Relaxed structures from a DFT study of an interstitial N2 molecule in amorphous In-Ga-Zn oxide (In:Ga:Zn = 2:3:1)

They can include metastable forms and reference structures, such as a clean host or a free molecule. Learned potentials proposed many of the starting structures, and made any amorphous part.

A periodic cell (Ga36In24N2O102Zn12), relaxed in r2SCAN:
176
Lattice="13.0351 0 0 0 13.0351 0 0 0 13.0351" pbc="T T T"
Ga 1.703 1.085 0.04
O 0.719 7.895 0.034
Ga 8.641 4.288 0.11
O 11.348 6.867 0.238
O 5.747 9.815 0.191
Ga 5.577 3.326 0.295
O 3.543 0.992 0.404
O 6.817 4.657 0.469
Ga 3.627 5.611 0.49
Ga 0.139 6.157 0.596
O 8.471 0.061 0.971
O 8.554 10.292 0.982
In 6.835 11.557 1.044
O 12.549 4.333 1.051
Ga 4.433 8.721 1.174
In 0.264 11.131 1.247
O 1.976 5.578 1.346
Zn 9.754 6.64 1.327
O 8.046 7.564 1.288
O 11.712 9.689 1.281
N 3.037 11.641 1.373
Ga 12.052 1.26 1.488
O 0.806 1.699 1.547
O 9.596 4.747 1.588
N 3.971 11.255 1.796
In 10 11.592 1.839
O 11.816 12.518 1.816
O 5.515 2.652 2.016
In 6.476 6.272 1.975
O 5.859 0.006 2.099
Ga 4.359 1.195 2.085
Zn 7.322 1.32 2.13
In 1.254 3.66 2.119
O 4.54 5.502 2.089
O 2.973 8.696 2.386
O 5.744 8.237 2.513
O 12.976 6.857 2.555
O 11.029 2.173 2.705
In 11.19 4.259 2.818
O 2.95 2.759 2.942
In 11.637 8.428 2.924
In 8.256 9.066 2.903
In 1.973 7.027 3.027
O 1.156 11.252 3.127
Zn 4.45 4.015 3.24
O 9.845 7.399 3.228
O 7.223 10.918 3.203
O 8.174 2.391 3.408
O 10.102 10.123 3.433
O 3.802 0.325 3.625
O 9.455 12.835 3.566
O 7.248 5.49 3.708
O 0.046 4.061 3.77
Ga 9.743 1.569 3.88
In 2.646 10.057 4.048
Zn 5.356 12.123 4.014
Ga 2.651 1.514 4.34
Zn 5.624 8.794 4.418
Zn 7.156 3.648 4.452
O 2.388 5.616 4.546
O 12.45 9.468 4.468
Ga 8.186 11.908 4.464
O 0.927 0.94 4.591
O 4.577 10.427 4.559
O 10.247 4.78 4.683
In 8.801 6.326 4.698
Ga 0.545 12.179 4.659
O 5.258 3.643 4.885
O 7.643 8.604 4.93
O 2.096 8.254 5.044
Ga 0.692 5.091 5.105
Ga 10.978 10.53 5.14
O 6.797 12.873 5.141
O 11.839 12.167 5.22
O 10.326 1.939 5.594
O 5.258 7.32 5.694
O 1.833 11.229 5.72
O 9.162 10.974 5.784
O 12.862 6.523 5.923
O 2.758 2.321 5.982
Ga 9.87 3.644 6.137
In 3.301 6.864 6.138
In 0.26 8.629 6.106
Zn 0.637 2.117 6.15
O 8.036 3.792 6.223
Ga 4.18 3.469 6.292
Ga 7.956 9.686 6.428
Zn 11.127 0.406 6.566
O 0.426 4.03 6.601
O 8.306 6.7 6.707
O 4.458 12.836 6.794
O 11.588 9.842 6.915
O 6.505 10.694 6.924
Ga 6.28 12.571 6.909
Ga 3.149 11.518 6.985
O 3.364 4.93 7.127
Ga 6.424 6.935 7.062
O 12.669 1.134 7.418
O 10.778 4.521 7.532
Ga 12.178 5.745 7.474
O 4.986 2.723 7.757
O 3.673 9.942 7.831
O 7.088 0.875 7.878
In 7.013 3.258 7.938
Ga 9.459 7.398 7.939
O 6.004 5.421 8.002
O 11.25 7.283 8.033
O 0.991 8.574 8.021
O 8.977 9.245 7.968
Zn 10.296 10.843 8.012
O 10.008 12.702 8.007
O 3.52 7.236 8.226
In 1.721 4.165 8.256
O 6.398 8.382 8.269
In 3.76 1.187 8.395
Ga 5.432 9.99 8.434
O 2.546 12.508 8.433
O 9.116 2.485 8.572
Ga 8.716 0.708 8.678
O 1.904 2.197 8.772
O 0.332 5.571 8.914
Ga 4.312 5.63 8.88
Ga 2.614 8.713 9
In 12.265 8.963 9.001
Ga 0.328 1.29 9.077
O 5.852 11.634 9.23
In 10.681 3.477 9.354
O 8.861 6.926 9.613
Zn 7.729 8.734 9.654
O 3.038 4.55 9.841
O 11.327 10.627 9.777
O 7.058 3.767 9.958
O 12.264 2.384 10.066
Ga 2.198 11.842 10.081
O 0.622 12.843 10.114
O 1.828 10.064 10.165
O 4.675 9.316 10.392
O 8.188 0.392 10.523
O 4.028 1.685 10.504
In 7.236 5.742 10.525
O 5.14 6.078 10.487
Ga 0.694 6.457 10.526
O 2.146 7.615 10.595
Ga 7.031 11.918 10.562
O 12.262 7.676 10.691
O 8 10.345 10.823
O 11.061 4.66 10.945
Zn 7.307 2.251 11.034
Ga 3.101 3.21 11.1
Zn 9.911 10.476 11.11
In 10.418 6.625 11.201
Ga 4.995 7.709 11.26
O 6.883 7.805 11.276
O 3.523 12.1 11.333
In 12.388 11.938 11.37
Ga 4.518 10.563 11.823
Ga 4.628 0.575 11.895
O 1.56 2.54 11.934
O 0.634 5.309 11.923
O 10.067 8.712 11.943
Ga 1.695 9.009 11.867
In 12.556 3.461 11.97
O 8.707 5.762 12.044
O 5.927 12.13 12.075
O 0.06 10.131 12.19
O 10.494 12.02 12.156
O 8.777 2.713 12.251
In 9.612 0.853 12.428
O 5.998 1.819 12.378
O 3.986 4.035 12.612
Ga 11.965 8.641 12.725
In 7.967 8.84 12.656
O 11.519 1.727 12.812
O 3.208 9.586 12.772
O 0.815 12.56 12.84
O 4.447 7.199 13

A periodic cell (Ga36In24N2O102Zn12), relaxed in HSE06:
176
Lattice="13.0351 0 0 0 13.0351 0 0 0 13.0351" pbc="T T T"
Ga 1.687 1.092 0.037
Ga 8.638 4.282 0.13
O 11.344 6.871 0.234
O 5.726 9.838 0.221
Ga 5.574 3.334 0.291
O 3.529 0.975 0.393
O 6.822 4.655 0.49
Ga 3.631 5.612 0.491
Ga 0.136 6.16 0.59
O 8.483 0.061 0.977
O 8.565 10.312 0.972
In 6.832 11.545 1.047
O 12.547 4.345 1.054
Ga 4.415 8.712 1.174
O 1.982 5.58 1.344
Zn 9.757 6.642 1.339
O 8.052 7.587 1.317
O 11.753 9.674 1.279
In 0.225 11.161 1.259
N 2.975 11.623 1.356
Ga 12.035 1.281 1.485
O 0.787 1.72 1.536
O 9.607 4.752 1.592
N 3.919 11.279 1.773
O 11.763 12.537 1.779
In 9.948 11.641 1.896
O 5.499 2.63 1.995
In 6.478 6.277 1.99
Ga 4.375 1.162 2.052
Zn 7.325 1.313 2.14
In 1.238 3.676 2.118
O 4.562 5.477 2.069
O 5.872 13.022 2.101
O 2.955 8.691 2.39
O 12.993 6.882 2.532
O 5.708 8.205 2.5
O 11.023 2.178 2.724
In 11.184 4.255 2.824
O 2.917 2.785 2.943
In 11.662 8.436 2.916
In 8.306 9.081 2.911
In 1.968 7.025 3.022
O 1.127 11.239 3.136
Zn 4.446 3.99 3.223
O 9.874 7.417 3.236
O 7.267 10.91 3.195
O 8.162 2.393 3.423
O 10.13 10.141 3.422
O 3.801 0.343 3.601
O 9.431 12.854 3.608
O 7.275 5.508 3.706
O 0.036 4.105 3.755
Ga 9.731 1.586 3.9
In 2.629 10.047 4.049
Zn 5.328 12.137 4.048
Ga 2.649 1.529 4.318
Zn 5.631 8.79 4.393
Zn 7.162 3.672 4.474
O 2.377 5.642 4.544
O 12.44 9.439 4.484
O 4.565 10.415 4.504
Ga 8.171 11.902 4.491
O 0.944 0.935 4.608
O 10.23 4.791 4.682
In 8.812 6.353 4.69
Ga 0.557 12.18 4.673
O 5.259 3.672 4.878
O 7.661 8.597 4.91
Ga 0.7 5.084 5.114
O 2.095 8.259 5.06
Ga 10.989 10.524 5.146
O 11.854 12.154 5.233
O 6.778 12.84 5.174
O 10.323 1.952 5.604
O 5.257 7.341 5.702
O 1.857 11.239 5.714
O 9.163 10.947 5.775
O 12.866 6.507 5.937
O 2.794 2.307 5.969
Ga 9.87 3.657 6.135
In 3.312 6.862 6.125
In 0.252 8.601 6.106
Zn 0.695 2.092 6.201
Ga 4.195 3.476 6.289
O 8.041 3.778 6.253
Ga 7.959 9.668 6.422
Zn 11.135 0.414 6.57
O 0.458 4.018 6.598
O 8.299 6.71 6.694
O 4.465 12.818 6.819
O 11.574 9.818 6.908
O 6.498 10.658 6.909
Ga 3.145 11.517 7.003
Ga 6.282 12.542 6.956
O 3.361 4.931 7.11
Ga 6.418 6.933 7.065
O 12.678 1.12 7.436
O 10.802 4.493 7.532
Ga 12.177 5.738 7.481
O 5 2.709 7.742
O 7.105 0.87 7.876
Ga 9.438 7.389 7.947
O 3.672 9.947 7.854
In 7.016 3.244 7.953
O 5.981 5.414 7.973
O 11.227 7.265 8.017
O 0.96 8.597 8.019
O 8.967 9.231 7.965
Zn 10.297 10.84 8.004
O 9.995 12.697 7.991
O 3.494 7.232 8.21
In 1.736 4.187 8.255
O 6.394 8.366 8.289
In 3.75 1.203 8.377
Ga 5.434 9.975 8.438
O 2.549 12.522 8.436
O 9.115 2.479 8.632
Ga 8.722 0.704 8.689
O 1.897 2.209 8.726
O 0.335 5.568 8.912
Ga 4.318 5.647 8.875
Ga 2.584 8.706 8.983
In 12.227 8.933 8.982
Ga 0.339 1.29 9.09
O 5.909 11.625 9.191
In 10.703 3.464 9.348
O 8.857 6.916 9.623
Zn 7.724 8.726 9.673
O 3.065 4.54 9.828
O 11.328 10.601 9.759
O 7.061 3.781 9.957
O 12.276 2.386 10.072
Ga 2.217 11.843 10.078
O 0.643 12.846 10.127
O 1.861 10.068 10.165
O 4.731 9.331 10.419
O 8.182 0.386 10.524
O 4.002 1.676 10.489
In 7.248 5.74 10.544
O 5.17 6.112 10.464
Ga 0.673 6.46 10.529
O 2.116 7.62 10.571
Ga 7.037 11.911 10.566
O 12.232 7.658 10.667
O 8.006 10.341 10.83
O 11.053 4.65 10.934
Zn 7.317 2.257 11.034
Ga 3.108 3.212 11.1
Zn 9.918 10.483 11.108
In 10.418 6.609 11.216
Ga 5.03 7.721 11.276
O 6.912 7.8 11.321
In 12.405 11.914 11.344
O 3.535 12.093 11.332
Ga 4.522 10.562 11.842
Ga 4.62 0.576 11.88
O 1.561 2.546 11.931
O 0.616 5.306 11.917
O 10.077 8.715 11.945
Ga 1.697 9.012 11.853
In 12.55 3.469 11.97
O 8.714 5.745 12.051
O 5.933 12.135 12.068
O 10.51 12.07 12.063
O 0.062 10.129 12.176
O 5.968 1.839 12.348
O 8.746 2.694 12.301
In 9.618 0.856 12.432
O 3.993 4.047 12.599
Ga 11.973 8.64 12.721
In 8.006 8.841 12.672
O 11.49 1.774 12.828
O 3.208 9.572 12.766
O 0.775 12.576 12.855
O 4.436 7.2 12.991
O 0.712 7.88 13.023
